Relaxed structures from a DFT study of H on N's site in Al7BN8 (Cm)

They can include metastable forms and reference structures, such as a clean host or a free molecule. Learned potentials proposed many of the starting structures, and made any amorphous part.

A periodic cell (Al105B15HN119), relaxed in r2SCAN:
240
Lattice="9.7746 -9.1373 5.2844 -9.7746 -9.1373 -5.2844 4.8652 -9.1373 -10.5552" pbc="T T T"
Al 0.066 -22.853 -13.135
N -1.723 -19.689 -13.085
N -1.724 -16.86 -13.086
Al -4.977 -16.798 -13.114
Al 0.067 -13.697 -13.135
N 0.846 -21.336 -12.285
H -3.335 -18.274 -12.336
B -2.133 -18.274 -12.289
N 0.706 -18.275 -12.268
N -4.233 -15.311 -12.286
Al -2.376 -15.265 -12.269
N 0.847 -15.213 -12.285
N 2.995 -21.332 -10.669
N -1.791 -18.275 -10.666
N 2.995 -15.218 -10.669
N -1.92 -12.196 -10.679
Al -4.905 -15.25 -10.569
Al -0.024 -12.193 -10.56
N 3.134 -24.374 -10.53
Al 0.137 -21.317 -10.534
Al 4.888 -21.334 -10.54
Al 0.077 -18.274 -10.538
N 3.152 -18.275 -10.519
N -1.745 -15.241 -10.54
Al 0.137 -15.232 -10.534
Al 4.888 -15.215 -10.54
N 3.134 -12.175 -10.53
Al 4.867 -9.137 -10.522
N -4.272 -16.773 -9.696
Al -2.376 -16.746 -9.67
Al -2.397 -13.756 -9.652
Al 2.442 -10.702 -9.655
N 5.5 -25.94 -9.565
Al 2.494 -22.88 -9.637
N 5.5 -22.834 -9.62
N 0.649 -19.785 -9.625
Al 2.522 -19.775 -9.633
N 5.501 -19.83 -9.625
N 0.649 -16.765 -9.625
Al 2.522 -16.774 -9.633
N 5.501 -16.719 -9.625
N -4.281 -13.754 -9.649
N 0.61 -13.681 -9.634
Al 2.494 -13.669 -9.638
N 5.5 -13.715 -9.62
N 0.572 -10.689 -9.647
N 5.501 -10.609 -9.565
Al 0.08 -19.806 -7.858
Al 9.837 -19.811 -7.852
Al 0.08 -16.743 -7.857
Al 9.837 -16.739 -7.853
Al -4.811 -13.699 -7.865
Al 0.06 -13.731 -7.857
Al -4.808 -10.671 -7.858
Al 0.074 -10.652 -7.853
N 3.035 -22.965 -7.79
Al 4.956 -22.892 -7.846
N 7.92 -22.734 -7.787
N 7.919 -19.929 -7.792
Al 4.965 -19.796 -7.846
N 3.051 -19.673 -7.786
N 3.051 -16.876 -7.786
Al 4.964 -16.754 -7.846
N -1.844 -16.633 -7.816
N 7.92 -16.621 -7.792
N -1.854 -13.843 -7.809
N 7.919 -13.815 -7.787
Al 4.957 -13.657 -7.846
N 3.034 -13.584 -7.79
N -6.727 -10.78 -7.794
N 2.926 -10.842 -7.811
Al 4.797 -10.614 -7.83
N -1.848 -10.538 -7.802
N 2.926 -7.433 -7.811
N 0.659 -21.315 -6.986
Al 2.502 -21.318 -6.973
N 5.704 -21.346 -7.009
B 7.333 -21.337 -6.988
N 10.426 -21.321 -6.987
N 0.829 -18.275 -7.01
B 2.463 -18.275 -6.99
N 5.544 -18.275 -6.989
Al 7.382 -18.275 -6.979
N 10.582 -18.275 -7.008
N -4.063 -15.242 -7.035
B -2.43 -15.236 -7.011
N 0.659 -15.235 -6.986
Al 2.502 -15.232 -6.974
N 5.704 -15.203 -7.009
B 7.333 -15.212 -6.988
N 10.426 -15.228 -6.987
B -7.308 -12.171 -6.988
N -4.222 -12.19 -7.002
Al -2.381 -12.189 -6.987
N 0.789 -12.207 -7.004
B 2.409 -12.196 -7.007
N 5.541 -12.101 -7.002
Al 7.399 -12.147 -6.984
N -4.056 -9.137 -7.02
B -2.424 -9.137 -7.001
N 0.659 -9.137 -6.998
Al 2.519 -9.137 -6.982
N 2.984 -18.274 -5.389
N 12.736 -18.275 -5.378
N -1.904 -15.236 -5.404
N 7.855 -15.216 -5.394
N -6.776 -12.171 -5.39
N 2.966 -12.181 -5.396
N -1.883 -9.137 -5.408
N 2.966 -6.093 -5.395
Al 5.013 -21.329 -5.25
Al 0.135 -18.275 -5.252
Al 4.884 -18.274 -5.271
N 8.003 -18.275 -5.252
Al 9.872 -18.275 -5.256
Al -0.003 -15.236 -5.271
Al 5.013 -15.22 -5.251
Al 9.751 -15.219 -5.275
Al -4.871 -12.18 -5.28
N -1.749 -12.199 -5.261
Al 4.869 -12.162 -5.285
N 8.03 -12.171 -5.256
Al -4.729 -9.137 -5.255
Al 0.015 -9.137 -5.28
Al 4.868 -9.138 -5.32
N 3.137 -21.319 -5.246
N 3.137 -15.229 -5.246
Al 0.118 -12.202 -5.249
N -6.613 -9.137 -5.243
N 3.023 -9.137 -5.204
Al 0.118 -6.072 -5.248
Al 2.501 -19.828 -4.355
N 5.498 -19.778 -4.355
Al 7.381 -19.771 -4.361
Al -2.384 -16.787 -4.366
N 5.498 -16.771 -4.355
Al 7.381 -16.779 -4.361
Al 2.501 -16.72 -4.355
N 10.347 -16.723 -4.363
Al 12.217 -16.71 -4.371
N -4.264 -13.685 -4.361
Al -2.383 -13.682 -4.364
Al 2.497 -13.74 -4.358
N 5.493 -13.658 -4.365
Al 7.376 -13.656 -4.369
N -4.222 -10.688 -4.375
Al -2.349 -10.694 -4.377
Al 7.399 -10.667 -4.386
N 5.503 -10.639 -4.411
N -4.222 -7.586 -4.375
Al -2.349 -7.581 -4.377
Al 2.498 -4.534 -4.358
N 0.618 -19.819 -4.345
N 0.618 -16.73 -4.345
N 0.617 -13.743 -4.344
N 10.385 -13.731 -4.35
N 0.584 -10.651 -4.346
Al -7.243 -10.62 -4.336
Al 2.453 -10.645 -4.345
Al -7.243 -7.654 -4.336
N 0.585 -7.624 -4.347
Al 2.453 -7.629 -4.345
N 0.618 -4.531 -4.344
Al 0.081 -16.769 -2.565
Al 9.848 -16.76 -2.568
Al 4.966 -16.739 -2.574
Al 0.09 -13.707 -2.563
Al 4.963 -13.712 -2.581
Al 9.834 -13.681 -2.573
Al -4.705 -10.662 -2.589
Al 0.081 -10.682 -2.564
Al 4.966 -10.636 -2.605
Al -4.706 -7.612 -2.589
Al 0.082 -7.593 -2.564
Al 4.966 -7.638 -2.605
Al 0.09 -4.568 -2.563
N -1.838 -16.88 -2.518
N 7.927 -16.874 -2.518
N 3.048 -16.631 -2.51
N 3.047 -13.836 -2.513
N -1.824 -13.59 -2.52
N 7.921 -13.569 -2.525
N -1.826 -10.794 -2.516
N 7.93 -10.779 -2.531
N 3.048 -10.541 -2.518
N 3.048 -7.733 -2.518
N -1.826 -7.481 -2.516
N -1.824 -4.685 -2.519
N 3.047 -4.438 -2.512
N 5.712 -12.169 -1.751
N 0.667 -18.274 -1.684
Al 2.513 -18.274 -1.681
Al -2.371 -15.23 -1.702
N 0.835 -15.243 -1.711
B 2.466 -15.24 -1.703
N 5.552 -15.222 -1.718
Al 7.394 -15.222 -1.703
N 10.563 -15.205 -1.72
B 12.183 -15.216 -1.722
B -2.401 -12.199 -1.71
N 0.678 -12.191 -1.703
Al 2.517 -12.189 -1.694
B 7.344 -12.176 -1.727
Al -2.331 -9.137 -1.696
N 0.834 -9.137 -1.732
B 2.463 -9.137 -1.716
N 5.553 -9.137 -1.723
Al 7.395 -9.137 -1.704
B -2.401 -6.075 -1.71
N 0.678 -6.083 -1.703
Al 2.517 -6.085 -1.694
Al -2.371 -3.045 -1.702
N 0.836 -3.031 -1.711
N 2.998 -15.24 -0.106
N 7.87 -12.176 -0.12
N 2.992 -9.138 -0.118
Al 4.903 -15.232 0.004
N 8.026 -15.213 0.024
N 3.152 -12.19 0.031
Al 5.03 -12.18 0.018
Al 9.772 -12.176 0.014
Al 0.162 -9.137 0.035
Al 4.892 -9.137 -0.004
N 8.031 -9.137 0.024
N 3.152 -6.085 0.031
Al 5.03 -6.096 0.018
Al 0.148 -15.251 0.052
Al 0.149 -3.024 0.052
Al 2.516 -13.683 0.922
N 5.511 -13.727 0.924
Al 7.392 -13.731 0.92
Al 2.516 -10.698 0.918
N 5.509 -10.632 0.922
Al 7.39 -10.624 0.918
Al 2.515 -7.578 0.918
N 5.509 -7.643 0.922
Al 2.516 -4.592 0.922
Al 9.856 -10.642 2.72
N 7.937 -10.531 2.767
B 7.348 -9.137 3.567

A periodic cell (Al105B15HN119, charge -2), relaxed in r2SCAN:
240
Lattice="9.7746 -9.1373 5.2844 -9.7746 -9.1373 -5.2844 4.8652 -9.1373 -10.5552" pbc="T T T"
Al -5.06 -16.871 -13.155
Al 0.064 -22.858 -13.133
N -1.705 -19.693 -13.104
N -1.705 -16.857 -13.104
Al 0.065 -13.693 -13.133
H -3.336 -18.275 -12.432
N 0.849 -21.34 -12.289
B -2.138 -18.275 -12.343
N 0.709 -18.275 -12.275
N -4.253 -15.336 -12.307
Al -2.4 -15.281 -12.285
N 0.85 -15.21 -12.288
N 2.99 -21.341 -10.671
N -1.812 -18.275 -10.691
N 2.989 -15.209 -10.671
N -1.902 -12.193 -10.684
Al 0.058 -18.275 -10.552
Al -4.919 -15.261 -10.588
N -1.751 -15.245 -10.556
Al 0.007 -12.175 -10.551
N 3.13 -24.418 -10.507
Al 0.131 -21.321 -10.541
Al 4.882 -21.34 -10.544
N 3.149 -18.275 -10.524
Al 0.131 -15.229 -10.541
Al 4.882 -15.209 -10.544
N 3.13 -12.132 -10.506
Al 4.797 -9.137 -10.448
N -4.29 -16.773 -9.689
Al -2.402 -16.749 -9.69
N -4.278 -13.754 -9.662
Al -2.396 -13.756 -9.669
N 5.531 -25.911 -9.581
Al 2.498 -22.909 -9.627
N 5.499 -22.832 -9.626
N 0.643 -19.783 -9.635
Al 2.519 -19.779 -9.639
N 5.494 -19.831 -9.633
N 0.643 -16.768 -9.635
Al 2.518 -16.771 -9.639
N 5.494 -16.719 -9.633
N 0.609 -13.684 -9.634
N 5.498 -13.717 -9.626
Al 2.497 -13.641 -9.627
N 0.606 -10.679 -9.643
Al 2.516 -10.572 -9.575
N 5.531 -10.638 -9.581
Al 0.068 -19.8 -7.868
Al 9.832 -19.813 -7.867
Al 0.068 -16.75 -7.868
Al 9.832 -16.737 -7.867
Al -4.809 -13.697 -7.878
Al 0.054 -13.747 -7.858
Al -4.801 -10.668 -7.861
Al 0.115 -10.659 -7.853
Al 4.714 -10.54 -7.87
N 3.035 -22.898 -7.789
Al 4.948 -22.905 -7.848
N 7.918 -22.738 -7.792
N 7.915 -19.931 -7.802
Al 4.967 -19.798 -7.849
N 3.051 -19.658 -7.79
N 3.051 -16.892 -7.791
Al 4.967 -16.752 -7.849
N -1.853 -16.636 -7.834
N 7.915 -16.618 -7.802
N -1.861 -13.852 -7.82
N 7.918 -13.811 -7.792
N 3.035 -13.652 -7.789
Al 4.948 -13.644 -7.848
N -6.721 -10.773 -7.792
N -1.829 -10.541 -7.802
N 2.885 -11.016 -7.72
N 2.885 -7.258 -7.72
N 10.555 -18.275 -7.054
Al 2.591 -9.137 -7.115
N 0.653 -21.296 -6.987
Al 2.499 -21.291 -6.972
N 5.708 -21.347 -7.011
B 7.335 -21.342 -6.99
N 10.426 -21.317 -6.991
N 0.826 -18.275 -7.017
B 2.47 -18.275 -7.002
N 5.552 -18.275 -6.993
Al 7.394 -18.275 -6.981
N 0.653 -15.254 -6.987
Al 2.499 -15.259 -6.973
N -4.072 -15.241 -7.042
B -2.436 -15.232 -7.027
N 5.708 -15.203 -7.012
B 7.335 -15.208 -6.99
N 10.425 -15.234 -6.991
B -7.302 -12.17 -6.983
N -4.213 -12.19 -7.01
Al -2.369 -12.191 -6.993
N 0.757 -12.245 -6.989
B 2.402 -12.244 -6.983
N 5.522 -12.076 -7.023
Al 7.374 -12.131 -7
N -4.042 -9.137 -7.024
B -2.402 -9.137 -7.008
N 0.688 -9.137 -7.014
N 12.697 -18.275 -5.584
N 2.993 -18.275 -5.391
N -1.908 -15.234 -5.424
N 7.872 -15.219 -5.4
N -6.759 -12.175 -5.399
N -1.863 -9.138 -5.415
Al 4.835 -9.138 -5.358
Al 5.015 -21.328 -5.255
Al 0.131 -18.275 -5.258
Al 4.894 -18.275 -5.273
N 8.025 -18.275 -5.258
Al 9.917 -18.275 -5.266
Al -0.006 -15.247 -5.271
Al 5.014 -15.221 -5.255
Al 9.781 -15.238 -5.266
Al -4.86 -12.181 -5.285
N -1.756 -12.209 -5.257
N 2.955 -12.221 -5.347
Al 4.855 -12.151 -5.304
N 8.024 -12.168 -5.271
Al -4.72 -9.138 -5.262
Al 0.047 -9.137 -5.303
N 2.955 -6.053 -5.346
N 3.136 -21.303 -5.242
N 3.136 -15.246 -5.242
Al 0.113 -12.218 -5.243
N -6.596 -9.137 -5.246
N 2.983 -9.137 -5.237
Al 0.113 -6.057 -5.243
N 5.513 -19.778 -4.358
Al 7.404 -19.769 -4.362
Al -2.392 -16.781 -4.394
N 5.513 -16.772 -4.358
Al 7.403 -16.781 -4.362
N 10.38 -16.733 -4.359
N -4.265 -13.689 -4.361
Al -2.384 -13.691 -4.359
N 5.496 -13.658 -4.377
Al 7.378 -13.657 -4.385
N -4.206 -10.688 -4.383
Al -2.334 -10.691 -4.383
N 0.575 -10.659 -4.354
Al 7.372 -10.664 -4.406
Al 2.449 -10.646 -4.371
N 5.484 -10.639 -4.405
N -4.206 -7.588 -4.383
Al -2.334 -7.584 -4.383
N 0.575 -7.616 -4.354
Al 2.448 -7.628 -4.371
N 0.621 -19.81 -4.344
Al 2.501 -19.818 -4.349
Al 12.291 -16.841 -4.29
N 0.621 -16.739 -4.344
Al 2.5 -16.731 -4.349
N 0.607 -13.761 -4.336
Al 2.492 -13.76 -4.345
N 10.384 -13.729 -4.35
Al -7.244 -10.623 -4.348
Al -7.243 -7.652 -4.348
N 0.607 -4.514 -4.336
Al 2.492 -4.515 -4.344
N -1.842 -16.859 -2.579
Al 0.073 -16.78 -2.557
Al 9.889 -16.753 -2.568
Al 4.973 -16.743 -2.577
Al 0.083 -13.718 -2.557
Al 4.965 -13.715 -2.594
Al 9.828 -13.666 -2.575
Al -4.695 -10.667 -2.598
Al 0.082 -10.684 -2.573
Al 4.952 -10.636 -2.615
Al -4.696 -7.609 -2.598
Al 0.083 -7.591 -2.573
Al 4.952 -7.639 -2.616
Al 0.084 -4.556 -2.557
N 7.946 -16.871 -2.518
N 3.053 -16.638 -2.508
N 3.049 -13.846 -2.508
N -1.83 -13.601 -2.509
N 7.914 -13.56 -2.536
N -1.823 -10.793 -2.519
N 7.921 -10.776 -2.55
N 3.034 -10.538 -2.523
N 3.034 -7.737 -2.523
N -1.823 -7.482 -2.519
N -1.829 -4.675 -2.508
N 3.049 -4.429 -2.508
N 5.703 -12.172 -1.757
N 0.653 -18.275 -1.655
Al 2.495 -18.274 -1.669
Al -2.369 -15.26 -1.683
N 0.839 -15.245 -1.711
B 2.472 -15.242 -1.698
N 5.561 -15.222 -1.725
Al 7.406 -15.222 -1.709
N 10.532 -15.167 -1.705
B 12.176 -15.168 -1.699
B -2.403 -12.213 -1.707
N 0.673 -12.195 -1.709
Al 2.512 -12.191 -1.704
B 7.338 -12.181 -1.743
Al -2.328 -9.138 -1.702
N 0.828 -9.137 -1.738
B 2.458 -9.138 -1.728
N 5.541 -9.138 -1.729
Al 7.383 -9.137 -1.724
B -2.403 -6.062 -1.707
N 0.673 -6.08 -1.709
Al 2.512 -6.084 -1.704
Al -2.369 -3.016 -1.683
N 0.839 -3.029 -1.711
N 3.016 -15.237 -0.115
N 7.867 -12.178 -0.139
N 2.983 -9.138 -0.121
Al 4.915 -15.232 -0.001
N 8.019 -15.204 0.027
N 3.144 -12.192 0.024
Al 5.021 -12.184 0.008
Al 9.768 -12.165 0.014
Al 0.157 -9.138 0.028
Al 4.882 -9.138 -0.013
N 8.025 -9.137 0
N 3.144 -6.083 0.024
Al 5.021 -6.092 0.008
Al 0.142 -15.259 0.054
Al 0.142 -3.015 0.055
Al 2.512 -13.689 0.916
N 5.51 -13.724 0.924
Al 7.391 -13.721 0.926
Al 2.509 -10.7 0.912
N 5.5 -10.636 0.904
Al 7.383 -10.631 0.891
Al 2.509 -7.576 0.913
N 5.5 -7.64 0.903
Al 2.512 -4.586 0.916
N 7.933 -10.554 2.705
Al 9.848 -10.632 2.727
B 7.345 -9.138 3.507

A periodic cell (Al105B15HN119, charge -1, atomic moments summing to 0.4 μB), relaxed in r2SCAN:
240
Lattice="9.7746 -9.1373 5.2844 -9.7746 -9.1373 -5.2844 4.8652 -9.1373 -10.5552" pbc="T T T"
Al 0.061 -22.851 -13.123
N -1.71 -19.692 -13.093
Al -5.008 -16.888 -13.132
N -1.711 -16.858 -13.093
Al 0.061 -13.699 -13.123
H -3.345 -18.275 -12.427
N 0.846 -21.337 -12.276
B -2.14 -18.275 -12.329
N 0.704 -18.275 -12.261
N -4.248 -15.347 -12.292
Al -2.394 -15.281 -12.268
N 0.846 -15.213 -12.275
N 2.989 -21.329 -10.66
N -1.822 -18.275 -10.68
N 2.989 -15.221 -10.66
N -1.916 -12.197 -10.669
Al -4.915 -15.27 -10.574
N 3.133 -24.376 -10.516
Al 0.126 -21.315 -10.528
Al 4.883 -21.334 -10.53
Al 0.053 -18.275 -10.539
N 3.148 -18.275 -10.511
N -1.754 -15.247 -10.538
Al 0.127 -15.235 -10.527
Al 4.883 -15.216 -10.53
Al -0.016 -12.19 -10.546
N 3.133 -12.174 -10.516
Al 4.851 -9.137 -10.451
N -4.286 -16.768 -9.657
Al -2.398 -16.749 -9.666
Al -2.403 -13.76 -9.65
N 5.531 -25.905 -9.58
Al 2.493 -22.881 -9.623
N 5.499 -22.828 -9.612
N 0.637 -19.78 -9.62
Al 2.513 -19.773 -9.624
N 5.496 -19.829 -9.616
N 0.637 -16.77 -9.62
Al 2.513 -16.777 -9.624
N 5.496 -16.721 -9.616
N -4.285 -13.761 -9.649
N 0.607 -13.687 -9.625
Al 2.493 -13.669 -9.623
N 5.499 -13.722 -9.612
N 0.586 -10.69 -9.636
Al 2.47 -10.682 -9.622
N 5.531 -10.644 -9.58
Al 0.071 -19.804 -7.851
Al 0.071 -16.747 -7.85
Al -4.811 -13.703 -7.863
Al -4.806 -10.672 -7.851
N 3.031 -22.943 -7.78
Al 4.951 -22.916 -7.837
N 7.915 -22.74 -7.778
N 7.915 -19.931 -7.782
Al 4.962 -19.801 -7.835
Al 9.832 -19.813 -7.842
N 3.046 -19.669 -7.777
N 3.046 -16.881 -7.777
Al 4.962 -16.75 -7.835
Al 9.832 -16.738 -7.842
N -1.851 -16.636 -7.809
N 7.915 -16.619 -7.781
N -1.86 -13.849 -7.803
N 7.915 -13.809 -7.778
Al 0.054 -13.739 -7.848
N 3.031 -13.607 -7.78
Al 4.95 -13.634 -7.837
N 2.901 -10.908 -7.77
N -6.726 -10.778 -7.784
Al 0.091 -10.653 -7.842
N -1.84 -10.54 -7.793
Al 4.767 -10.524 -7.848
N 2.9 -7.367 -7.77
N 5.701 -21.354 -7.001
N 0.654 -21.307 -6.976
Al 2.499 -21.312 -6.963
B 7.329 -21.346 -6.978
N 10.423 -21.323 -6.978
N 0.824 -18.275 -7
B 2.461 -18.275 -6.983
N 5.543 -18.275 -6.981
Al 7.383 -18.275 -6.968
N 10.572 -18.275 -7.009
N -4.067 -15.241 -7.018
B -2.436 -15.237 -7.004
N 0.655 -15.243 -6.976
Al 2.499 -15.239 -6.963
N 5.701 -15.196 -7.001
B 7.329 -15.205 -6.978
N 10.423 -15.227 -6.978
B -7.305 -12.176 -6.979
N -4.219 -12.192 -7
Al -2.377 -12.19 -6.982
N 0.772 -12.221 -6.992
B 2.402 -12.206 -6.995
N 5.527 -12.065 -7.008
Al 7.38 -12.131 -6.984
N -4.05 -9.137 -7.015
B -2.415 -9.137 -6.997
N 0.681 -9.138 -6.995
Al 2.568 -9.138 -7.004
N 2.983 -18.275 -5.38
N 12.72 -18.275 -5.414
N -1.906 -15.236 -5.397
N 7.858 -15.216 -5.385
N -6.762 -12.18 -5.392
N 2.955 -12.191 -5.373
N -1.874 -9.137 -5.405
N 2.955 -6.083 -5.373
Al 4.885 -18.275 -5.262
Al -0.004 -15.241 -5.259
Al 9.758 -15.222 -5.261
Al -4.863 -12.183 -5.275
N -1.753 -12.203 -5.251
N 8.02 -12.166 -5.253
Al 4.859 -12.142 -5.289
Al 0.03 -9.137 -5.282
Al 4.85 -9.138 -5.302
N 3.134 -21.313 -5.235
Al 5.011 -21.334 -5.243
Al 0.131 -18.275 -5.24
N 8.012 -18.275 -5.244
Al 9.889 -18.275 -5.245
N 3.134 -15.236 -5.235
Al 5.01 -15.215 -5.244
Al 0.115 -12.207 -5.24
N -6.598 -9.137 -5.238
Al -4.721 -9.138 -5.25
N 2.994 -9.137 -5.186
Al 0.115 -6.067 -5.239
Al 7.387 -19.77 -4.351
Al -2.387 -16.786 -4.36
Al 7.387 -16.78 -4.351
N 10.361 -16.723 -4.352
Al -2.384 -13.683 -4.352
N 5.489 -13.651 -4.365
Al 7.371 -13.653 -4.366
N -4.213 -10.689 -4.371
Al -2.341 -10.691 -4.372
Al 7.377 -10.665 -4.381
N 5.489 -10.645 -4.372
N -4.213 -7.587 -4.371
Al -2.341 -7.583 -4.372
N 0.614 -19.816 -4.329
Al 2.497 -19.825 -4.341
N 5.502 -19.78 -4.349
N 5.502 -16.77 -4.349
N 0.615 -16.734 -4.329
Al 2.497 -16.724 -4.342
Al 12.245 -16.731 -4.338
N -4.264 -13.685 -4.347
N 0.613 -13.747 -4.333
Al 2.496 -13.744 -4.349
N 10.381 -13.726 -4.34
N 0.575 -10.655 -4.337
Al -7.238 -10.628 -4.342
Al 2.446 -10.649 -4.335
Al -7.238 -7.647 -4.342
N 0.575 -7.62 -4.337
Al 2.446 -7.626 -4.336
N 0.613 -4.527 -4.333
Al 2.496 -4.531 -4.348
Al 9.865 -16.76 -2.557
Al 4.968 -16.739 -2.567
Al 0.087 -13.709 -2.553
Al 4.963 -13.709 -2.579
Al 9.828 -13.674 -2.564
Al -4.699 -10.664 -2.586
Al 0.079 -10.681 -2.555
Al 4.956 -10.637 -2.585
Al -4.699 -7.612 -2.585
Al 0.079 -7.593 -2.556
Al 4.956 -7.638 -2.586
Al 0.087 -4.566 -2.553
N -1.843 -16.876 -2.519
N 7.935 -16.872 -2.509
Al 0.078 -16.775 -2.543
N 3.049 -16.634 -2.499
N 3.047 -13.835 -2.506
N -1.827 -13.592 -2.506
N 7.915 -13.563 -2.519
N -1.827 -10.793 -2.507
N 7.924 -10.776 -2.525
N 3.038 -10.541 -2.501
N 3.038 -7.734 -2.501
N -1.827 -7.482 -2.507
N -1.827 -4.683 -2.506
N 3.047 -4.439 -2.506
Al 2.501 -18.274 -1.664
Al -2.373 -15.236 -1.685
N 0.838 -15.239 -1.706
B 2.47 -15.236 -1.695
N 5.555 -15.22 -1.715
Al 7.398 -15.222 -1.698
N 10.546 -15.191 -1.707
B 12.177 -15.207 -1.711
B -2.404 -12.201 -1.699
N 0.673 -12.192 -1.694
Al 2.513 -12.19 -1.685
N 5.707 -12.171 -1.734
B 7.339 -12.176 -1.719
Al -2.333 -9.137 -1.687
N 0.829 -9.137 -1.722
B 2.459 -9.137 -1.704
N 5.545 -9.137 -1.702
Al 7.387 -9.138 -1.697
B -2.404 -6.074 -1.699
N 0.673 -6.083 -1.694
Al 2.513 -6.084 -1.684
Al -2.373 -3.039 -1.686
N 0.838 -3.036 -1.706
N 0.657 -18.274 -1.65
N 3.013 -15.233 -0.108
N 7.869 -12.177 -0.112
N 2.986 -9.138 -0.101
Al 4.911 -15.23 0.01
N 8.022 -15.209 0.033
N 3.148 -12.19 0.042
Al 5.025 -12.183 0.03
Al 9.771 -12.172 0.026
Al 0.156 -9.138 0.044
Al 4.886 -9.138 0.014
N 8.026 -9.138 0.031
N 3.147 -6.086 0.042
Al 5.024 -6.093 0.03
Al 0.151 -15.247 0.059
Al 0.151 -3.028 0.059
Al 2.514 -13.687 0.93
N 5.511 -13.727 0.937
Al 7.39 -13.729 0.933
Al 2.51 -10.699 0.93
N 5.505 -10.635 0.933
Al 7.388 -10.627 0.925
Al 2.51 -7.576 0.931
N 5.505 -7.64 0.933
Al 2.513 -4.588 0.93
Al 9.853 -10.636 2.742
N 7.932 -10.536 2.765
B 7.344 -9.138 3.57
